Relaxed structures from a DFT study of amorphous TiN

They can include metastable forms and reference structures, such as a clean host or a free molecule. Learned potentials proposed many of the starting structures, and made any amorphous part.

A host's cell (60 N and 60 Ti atoms), relaxed in r2SCAN with forces of up to 0.17 eV/Å left:
120
Lattice="10.7718 0.328 0.1375 0.3256 10.6121 -0.125 0.1351 -0.1209 11.2657" pbc="T T T"
N 0.29 7.192 0.066
N 9.048 3.079 0.249
N 3.514 3.426 0.347
N 3.236 6.488 0.416
Ti 7.09 9.799 0.489
N 5.243 0.503 0.696
Ti 9.841 9.146 0.73
N 0.656 2.022 0.808
Ti 1.949 8.368 0.919
Ti 4.982 7.401 1.143
Ti 4.928 2.329 1.198
N 8.296 0.247 1.283
N 9.074 5.586 1.273
Ti 7.452 4.045 1.385
N 6.24 5.706 1.413
N 0.684 9.928 1.422
N 1.132 4.798 1.459
N 3.727 9.146 1.605
Ti 2.177 3.103 1.695
Ti 10.213 3.892 1.748
Ti 7.808 7.01 1.784
Ti 9.831 1.251 2.145
Ti 10.711 6.674 2.127
N 6.519 8.76 2.097
Ti 2.742 5.862 2.384
Ti 5.162 10.448 2.47
N 3.504 1.605 2.59
N 9.41 8.26 2.594
N 5.828 3.282 2.724
N 1.52 7.466 2.788
N 8.686 3.19 2.915
Ti 8.169 9.951 2.973
N 4.459 6.811 3.225
N 0.56 2.523 3.448
Ti 5.789 5.199 3.433
Ti 11.065 9.466 3.376
N 6.443 0.585 3.48
N 2.925 4.194 3.453
Ti 3.19 8.502 3.451
Ti 1.935 1.198 3.726
Ti 6.031 7.962 3.838
Ti 7.148 2.327 3.875
N 7.378 6.362 3.905
N 9.353 0.472 3.968
Ti 4.173 2.837 4.073
N 10.488 5.838 4.092
N 1.865 10.044 4.128
N 4.803 9.634 4.194
Ti 8.631 4.766 4.404
Ti 9.142 7.372 4.496
Ti 1.101 4.2 4.63
Ti 1.115 6.902 4.73
Ti 10.007 2.219 5.139
Ti 3.924 6.472 5.232
N 10.488 8.608 5.331
Ti 6.298 10.633 5.317
N 2.872 1.657 5.367
N 5.637 1.991 5.404
N 5.105 4.872 5.445
N 2.72 8.136 5.498
Ti 3.507 10.168 5.489
N 5.506 7.667 5.635
Ti 9.245 10.182 5.606
N 8.28 2.967 5.697
Ti 6.795 6.269 6.011
Ti 1.093 9.436 5.999
N 2.086 5.583 6.12
N 8.829 5.937 6.072
Ti 6.382 3.568 6.311
N 0.219 3.382 6.351
N 10.359 0.894 6.602
Ti 1.431 1.831 6.829
Ti 4.223 1.78 6.912
N 4.863 10.287 6.907
N 7.782 10.421 6.997
Ti 9.074 4.254 7.242
Ti 4.055 4.673 7.316
Ti 2.322 7.266 7.36
Ti 5.242 8.243 7.393
Ti 8.207 1.708 7.546
N 2.754 3.165 7.567
Ti 1.276 4.544 7.725
N 4.185 6.673 7.704
Ti 8.842 6.782 7.824
N 6.963 7.324 7.884
N 1.462 9.092 7.859
N 7.245 3.5 8.11
Ti 6.203 10.678 8.437
Ti 3.193 10.261 8.55
Ti 10.665 0.527 8.578
Ti 8.892 9.489 8.563
Ti 6.426 5.504 8.71
N 9.964 7.786 8.896
N 9.456 2.246 8.983
N 4.345 1.318 9.085
N 8.632 5.35 9.149
N 1.938 6.467 9.07
N 1.473 1.182 9.195
Ti 5.761 2.737 9.171
N 4.612 4.33 9.191
N 4.955 9.038 9.297
Ti 2.95 2.69 9.494
Ti 0.823 8.208 9.552
N 1.232 3.982 9.7
Ti 3.816 7.285 9.75
Ti 6.659 8.082 9.817
N 7.583 10.115 9.797
Ti 8.211 3.573 9.897
N 10.421 10.132 10.162
Ti 10.877 2.829 10.311
N 5.685 6.52 10.339
N 2.562 9.157 10.392
Ti 9.469 6.579 10.59
Ti 8.694 0.879 10.694
Ti 1.718 5.566 10.841
Ti 0.959 0.126 11.111
N 6.457 3.204 11.072
Ti 5.063 4.745 11.093
Ti 4.398 9.723 11.083
N 8.286 7.912 11.266

A host's cell (60 N and 60 Ti atoms), relaxed in r2SCAN with forces of up to 0.18 eV/Å left:
120
Lattice="11.0382 0.2259 -0.02 0.2262 10.638 0.0944 -0.0245 0.095 10.9159" pbc="T T T"
N 7.25 8.866 0.246
Ti 9.196 7.777 0.298
Ti 5.408 9.916 0.303
N 3.579 0.648 0.442
Ti 6.376 4.516 0.362
N 10.151 5.936 0.547
N 2.176 4.032 0.586
N 9.675 9.734 0.619
N 1.547 8.875 0.743
Ti 3.124 7.793 0.783
Ti 1.755 0.132 0.907
Ti 10.029 1.055 0.861
N 5.119 2.987 0.925
Ti 1.246 5.724 0.917
Ti 6.378 7.265 1.145
N 10.617 3.057 1.232
N 7.856 3.935 1.543
Ti 3.796 4.478 1.673
N 4.805 8.406 1.719
Ti 11.087 9.09 1.923
Ti 7.929 10.127 1.978
N 5.552 5.467 2.093
N 2.896 6.297 2.062
Ti 4.107 1.579 2.22
Ti 6.673 2.36 2.193
N 8.032 6.923 2.195
N 0.384 0.061 2.381
N 5.916 0.407 2.388
N 8.514 1.373 2.395
Ti 1.263 3.263 2.354
Ti 9.948 6.349 2.597
Ti 9.357 3.193 2.653
N 0.653 5.065 2.769
N 3.226 3.333 3.119
Ti 7.34 5.214 3.075
Ti 4.538 6.813 3.189
N 11.02 7.882 3.446
Ti 5.055 9.543 3.366
Ti 9.908 0.464 3.622
Ti 1.635 6.683 3.653
N 8.809 9.612 3.685
N 3.402 0.57 3.858
N 2.906 8.333 3.861
N 9.135 4.823 4.01
Ti 7.578 8.032 3.967
N 0.529 2.432 4.092
N 6.737 3.012 4.154
Ti 4.93 3.901 4.217
Ti 7.209 0.813 4.292
Ti 2.096 10.028 4.356
Ti 11.119 4.62 4.592
Ti 2.596 2.455 4.721
N 5.668 7.995 4.711
N 4.145 5.745 5.034
Ti 10.19 8.678 5.045
N 8.922 1.444 5.185
N 11.215 10.481 5.224
N 1.273 5.865 5.316
Ti 8.384 3.378 5.405
N 4.442 2.524 5.647
Ti 3.791 8.113 5.592
Ti 10.759 1.975 5.702
Ti 5.952 6.161 5.739
Ti 4.23 0.419 5.789
Ti 8.594 6.129 5.828
N 8.425 8.166 5.926
N 2.717 9.801 6.141
N 6.283 0.447 6.221
N 2.183 3.533 6.322
N 10.267 4.05 6.352
Ti 6.212 2.568 6.473
Ti 6.607 8.813 6.503
N 7.134 4.616 6.589
Ti 2.85 5.536 6.571
Ti 11.036 6.263 6.758
N 11.18 8.224 6.904
Ti 8.21 0.475 7.044
Ti 0.721 9.894 7.075
N 3.146 7.438 7.384
N 0.604 1.354 7.469
N 8.32 2.344 7.572
Ti 3.656 2.835 7.569
N 6.083 7.049 7.58
Ti 0.773 3.428 7.696
N 3.652 0.726 7.801
N 9.293 6.248 7.856
Ti 8.874 4.253 7.99
Ti 9.371 8.342 8
Ti 3.482 9.358 7.993
N 4.052 4.944 8.166
N 1.186 5.427 8.191
Ti 5.595 0.196 8.266
N 5.476 2.682 8.348
N 7.518 9.504 8.254
Ti 6.081 5.035 8.379
N 9.938 10.366 8.417
Ti 1.404 7.495 8.59
Ti 1.874 0.919 8.86
Ti 10.024 1.659 8.909
Ti 4.278 6.848 8.947
N 1.786 9.515 8.867
N 2.415 2.811 9.188
Ti 7.202 2.328 9.252
N 10.408 3.747 9.273
Ti 6.591 8.052 9.306
Ti 2.511 4.827 9.511
Ti 10.53 5.912 9.512
N 4.871 9.044 9.463
N 7.56 4.303 9.589
N 10.65 7.896 9.652
Ti 11.165 9.768 9.982
Ti 8.207 10.392 10.012
N 6.101 0.825 10.13
N 2.694 6.711 10.225
Ti 4.556 2.106 10.266
N 5.919 6.37 10.265
N 0.482 0.921 10.38
N 8.66 1.808 10.464
Ti 0.805 2.95 10.564
Ti 9.058 3.765 10.85

A host's cell (60 N and 60 Ti atoms), relaxed in r2SCAN with forces of up to 0.19 eV/Å left:
120
Lattice="10.8148 0.1201 -0.5767 0.1192 10.5991 0.0471 -0.5854 0.0413 11.5828" pbc="T T T"
N 10.497 6.384 -0.372
N 4.882 1.126 -0.053
Ti 9.1 2.863 -0.073
N 7.703 1.401 0.174
Ti 1.13 9.068 0.164
N 2.291 7.402 0.314
Ti 3.802 10.27 0.382
Ti 0.802 4.461 0.574
Ti 3.263 5.573 0.573
Ti 6.43 7.672 0.601
Ti 7.211 5.011 0.689
N 7.795 9.02 0.895
Ti 6.51 10.645 0.924
N 10.614 8.978 0.984
N 10.283 1.608 1.21
N 2.594 3.351 1.166
N 5.825 3.649 1.151
Ti 9.271 10.537 1.207
Ti 1.569 1.634 1.429
N 8.616 4.056 1.551
N 4.952 8.798 1.556
Ti 4.419 2.208 1.696
Ti 0.466 6.923 1.856
Ti 7.351 2.463 2.036
N 3.192 0.629 2.121
N 6.834 6.397 2.133
Ti 3.181 7.779 2.124
Ti 10.332 3.589 2.314
N 0.702 5.03 2.542
N 5.962 1.039 2.641
N 3.876 5.942 2.585
Ti 8.223 8.209 2.825
Ti 5.377 4.592 2.912
N 9.777 7.069 2.96
Ti 2.392 4.028 3.057
Ti 4.836 10.102 3.113
Ti 10.508 1.101 3.209
N 9.311 9.993 3.316
Ti 5.553 7.324 3.369
N 1.186 2.483 3.466
N 4.077 3.004 3.635
Ti 8.279 5.477 3.623
N 1.792 7.505 3.552
Ti 7.427 0.118 3.704
Ti 0.128 8.807 3.713
N 1.399 10.457 3.9
Ti 2.683 1.25 3.988
N 6.983 3.793 3.993
N 6.459 9.033 4.088
N 9.922 4.336 4.173
Ti 5.814 2.216 4.425
Ti 0.342 5.813 4.421
Ti 3.4 6.362 4.638
Ti 2.538 9.079 4.737
Ti 8.633 2.812 4.828
N 4.098 10.481 4.916
N 2.063 4.788 5.054
N 10.288 1.492 5.232
N 7.443 1.013 5.331
Ti 0.73 3.089 5.5
N 5.433 6.908 5.474
Ti 7.38 7.812 5.458
Ti 9.735 10.049 5.526
Ti 3.639 3.612 5.644
Ti 6.198 5.138 5.565
N 8.12 5.915 5.835
Ti 4.978 8.872 5.828
N 0.666 9.103 5.774
N 2.392 2.009 5.984
N 3.206 7.797 6.189
N 5.305 2.527 6.316
N 0.424 6.6 6.352
Ti 1.209 0.348 6.465
Ti 3.997 0.855 6.582
Ti 9.616 6.832 6.745
N 8.748 8.607 6.656
N 8.374 3.061 6.84
Ti 7.045 1.65 7.115
Ti 1.569 5.204 7.108
Ti 1.582 7.985 7.149
Ti 10.006 1.898 7.247
Ti 4.247 6.277 7.276
N 0.436 3.653 7.383
N 5.332 10.096 7.417
N 3.331 4.376 7.531
Ti 7.979 4.793 7.519
N 6.058 5.098 7.677
N -0.003 10.328 7.962
N 2.594 0.514 8.12
Ti 2.201 2.578 8.061
Ti 5.021 3.381 8.103
Ti 9.196 9.602 8.323
N 8.514 0.909 8.383
N 9.588 5.81 8.426
N 2.195 6.721 8.666
N 5.03 7.361 8.7
N 5.972 1.811 9.011
Ti 5.72 9.075 8.977
N 0.58 2.072 9.283
Ti 1.1 0.309 9.361
Ti 0.12 4.015 9.388
Ti 4.164 0.862 9.457
N 3.669 2.898 9.643
Ti 3.046 4.75 9.556
Ti 5.827 5.784 9.64
N 7.581 9.303 9.59
N 10.3 8.746 9.682
Ti 7.301 0.67 9.819
Ti 3.462 7.578 9.961
Ti 8.617 5.434 10.143
Ti 0.436 6.758 10.233
N 4.15 9.435 10.218
N 9.771 3.738 10.381
N 7.003 4.141 10.485
N 1.377 4.903 10.641
Ti 5.517 2.771 10.866
N 4.19 5.964 10.939
N 7.136 6.718 10.935
Ti 8.538 8.259 11.027
N 1.271 0.201 11.388

A host's cell (60 N and 60 Ti atoms), relaxed in r2SCAN with forces of up to 0.17 eV/Å left:
120
Lattice="10.8722 -0.0837 -0.251 -0.084 10.8625 -0.0064 -0.2548 -0.0073 11.0238" pbc="T T T"
N 6.952 6.185 -0.102
N 0.891 8.437 0.123
Ti 5.534 4.82 0.326
N 0.043 0.632 0.439
Ti 7.286 10.558 0.434
Ti 10.215 2.542 0.628
N 9.363 4.424 0.582
Ti 10.349 9.433 0.601
N 5.666 0.532 0.67
N 3.601 3.869 0.702
Ti 4.185 1.882 0.791
N 8.397 1.619 0.925
N 1.498 5.83 0.916
N 9.362 7.669 1.204
Ti 2.595 9.025 1.232
N 2.818 0.206 1.29
N 5.978 3.063 1.333
Ti 5.329 7.718 1.252
Ti 1.84 3.969 1.43
Ti 8.074 6.201 1.63
Ti 7.836 3.421 1.864
N 4.863 5.919 2.011
Ti 0.259 6.881 1.966
Ti 0.988 0.627 2.275
N 10.158 10.184 2.442
N 6.937 7.688 2.512
Ti 6.109 1.251 2.619
N 0.491 2.596 2.64
Ti 4.55 3.926 2.627
Ti 2.985 6.348 2.607
N 4.204 8.983 2.602
Ti 8.948 0.84 2.699
N 1.619 7.927 2.718
Ti 8.621 8.769 2.739
N 7.358 10.412 2.683
Ti 3.702 0.078 3.122
N 4.128 2.028 3.078
Ti 10.101 3.861 3.343
N 2.683 4.485 3.31
N 8.1 5.072 3.253
N 7.641 2.221 3.515
Ti 5.931 9.165 3.541
N -0.044 5.752 3.62
Ti 6.19 6.171 3.679
Ti 2.291 2.61 3.876
N 1.792 10.605 3.945
Ti 2.627 8.667 4.247
N 5.539 0.273 4.449
N 5.532 4.331 4.363
N 9.434 8.238 4.42
Ti -0.147 9.935 4.541
Ti 9.273 6.274 4.639
N 3.262 6.79 4.598
Ti 7.458 3.848 4.731
N 9.401 0.424 4.858
Ti 7.414 0.845 5.045
Ti 1.266 6.142 5.03
N 6.114 7.778 5.068
Ti 4.932 2.343 5.221
N 9.62 3.438 5.165
Ti 3.733 4.866 5.165
N 1.46 2.011 5.536
Ti 10.494 1.865 5.781
Ti 2.286 0.143 5.865
Ti 4.418 7.57 6.001
N 8.071 5.425 6.124
N 3.461 9.297 6.055
N 6.957 2.403 6.161
N 2.051 4.813 6.257
N -0.148 6.383 6.414
Ti 5.037 10.556 6.445
N 0.403 10.399 6.519
N 3.945 1.285 6.633
Ti 7.359 8.286 6.552
Ti 0.223 8.333 6.734
N 4.398 4.008 6.84
N 7.152 10.373 6.779
Ti 9.248 10.37 6.789
Ti 2.542 2.896 6.897
Ti 8.52 3.655 7.126
N 9.295 8.377 7.228
Ti 9.164 6.315 7.501
N 9.44 1.497 7.636
Ti 0.606 4.915 7.557
Ti 7.458 1.374 7.844
Ti 3.339 5.496 7.909
N 4.038 7.292 7.881
Ti 3.144 9.003 8.124
N 6.781 7.73 8.278
N 9.778 4.407 8.434
Ti 1.031 10.641 8.377
Ti 5.314 3.66 8.471
N 1.226 8.44 8.464
N 4.819 10.249 8.516
Ti 3.673 1.039 8.601
N 1.836 1.894 8.67
N 7.239 3.306 8.831
Ti 6.707 9.711 8.794
Ti -0.005 2.647 8.882
N 1.654 5.489 9.143
Ti 10.305 8.303 9.163
N 4.601 5.169 9.45
N 9.275 6.615 9.546
Ti 5.265 7.174 9.507
Ti 9.493 0.377 9.601
N 7.345 0.59 9.634
N 2.557 10.446 9.632
N 4.616 2.354 9.762
Ti 2.613 3.564 9.851
Ti 8.097 4.818 9.964
N 8.808 9.459 10.051
Ti -0.019 5.069 10.326
Ti 1.876 7.174 10.289
Ti 7.922 7.721 10.458
Ti 4.363 10.002 10.483
Ti 6.557 2.173 10.556
Ti 1.559 1.027 10.659
N 0.736 3.198 10.737
N 6.07 8.839 10.701
N 3.541 8.033 10.789
